Relaxed surfaces of Ir2SiGe (P21/c)

Miller indices refer to the conventional cell with roughly a = 6.8 Å, b = 5.6 Å, c = 7.1 Å, beta = 118.3°. A slab's termination, or an adsorbate's site, needn't be the most stable one. Unless it was free, the lattice is the bulk crystal's, which may come from another functional.

A (100) slab (8 Ge, 16 Ir and 8 Si atoms), relaxed in r2SCAN:
32
Lattice="5.5756 0 0 0 7.1171 0 0 0 25.2383" pbc="T T F"
Ge 4.565 1.081 7.344
Ge 3.798 4.64 7.344
Ir 0.063 3.138 8.166
Ir 2.725 6.696 8.166
Ir 2.845 2.623 8.391
Ir 5.518 6.181 8.391
Si 1.071 1.12 9.006
Si 1.716 4.679 9.006
Si 4.531 2.589 10.162
Si 3.832 6.147 10.162
Ir 2.8 1.055 10.889
Ir 5.563 4.613 10.889
Ir 5.555 0.575 11.076
Ir 2.809 4.134 11.076
Ge 1.049 2.626 12.108
Ge 1.739 6.185 12.108
Ge 3.837 0.932 13.13
Ge 4.526 4.491 13.13
Ir 2.767 2.983 14.162
Ir 0.021 6.542 14.162
Ir 0.012 2.504 14.349
Ir 2.775 6.062 14.349
Si 1.743 0.97 15.076
Si 1.044 4.528 15.076
Si 3.859 2.438 16.233
Si 4.504 5.997 16.233
Ir 0.057 0.936 16.848
Ir 2.73 4.494 16.848
Ir 2.851 0.421 17.072
Ir 5.513 3.979 17.072
Ge 1.778 2.477 17.894
Ge 1.01 6.036 17.894

A (10-1) slab (8 Ge, 16 Ir and 8 Si atoms), relaxed in r2SCAN:
32
Lattice="5.5756 0 0 0 7.0837 0 0 0 25.4217" pbc="T T F"
Ge 1.773 3.859 7.388
Si 1.013 0.402 7.597
Ir 5.522 5.449 8.03
Ir 2.731 5.968 8.204
Ir 2.803 1.834 8.277
Ir 0.067 2.35 8.513
Si 4.489 0.285 9.024
Ge 3.851 3.945 9.203
Ge 1.065 5.684 10.201
Si 1.729 2.297 10.306
Ir 2.817 0.261 10.909
Ir 0 0.722 11.15
Ir 0.01 3.679 11.265
Ir 2.78 4.15 11.506
Si 3.845 2.097 12.102
Ge 4.535 5.81 12.261
Ge 1.747 0.49 13.16
Si 1.057 4.202 13.32
Ir 5.568 2.15 13.916
Ir 2.797 2.62 14.157
Ir 2.787 5.578 14.272
Ir 0.029 6.038 14.513
Si 4.517 4.002 15.116
Ge 3.852 0.616 15.22
Ge 1.063 2.354 16.218
Si 1.701 6.014 16.398
Ir 2.855 3.949 16.909
Ir 0.015 4.465 17.145
Ir 5.519 0.331 17.218
Ir 2.735 0.85 17.392
Si 3.801 5.897 17.825
Ge 4.561 2.44 18.033

A (20-1) slab (12 Ge, 24 Ir and 12 Si atoms), relaxed in r2SCAN:
48
Lattice="5.5756 0 0 0 12.45 0 0 0 24.5068" pbc="T T F"
Ge 3.822 0.45 7.229
Ir 2.847 10.676 7.228
Si 1.042 9.102 7.306
Ir 0.096 11.217 7.266
Ir 5.525 7.604 8.737
Ir 2.743 8.11 8.673
Si 4.488 9.777 8.687
Si 1.719 12.038 8.778
Ir 5.514 1.242 8.956
Ir 2.726 1.746 9.021
Ge 4.542 3.488 8.999
Ge 1.768 5.907 8.992
Ir 2.786 10.618 10.376
Ir 5.545 11.099 10.388
Si 3.84 0.351 10.523
Si 1.061 2.725 10.507
Ge 3.872 6.807 10.54
Ir 2.78 4.397 10.624
Ir 0.02 4.987 10.636
Ge 1.061 8.808 10.553
Ir 0.002 1.273 12.065
Ir 2.816 1.82 12.097
Si 4.548 3.502 12.221
Ge 1.745 11.906 12.226
Si 1.76 5.826 12.285
Ge 4.532 9.872 12.281
Ir 0.029 7.508 12.41
Ir 2.79 8.055 12.442
Ir 2.808 4.341 13.87
Ir 5.568 4.931 13.882
Ge 3.849 0.52 13.953
Ge 1.084 2.521 13.967
Si 3.849 6.603 14
Si 1.052 8.977 13.984
Ir 2.757 10.679 14.119
Ir 5.574 11.16 14.131
Ge 4.555 3.421 15.515
Ge 1.754 5.84 15.507
Ir 5.513 7.582 15.486
Ir 2.726 8.086 15.551
Si 4.507 9.74 15.728
Ir 5.531 1.218 15.833
Ir 2.738 1.724 15.77
Si 1.7 12.001 15.819
Si 3.83 0.226 17.201
Ir 2.884 10.561 17.241
Ge 1.035 8.878 17.278
Ir 0.059 11.102 17.279
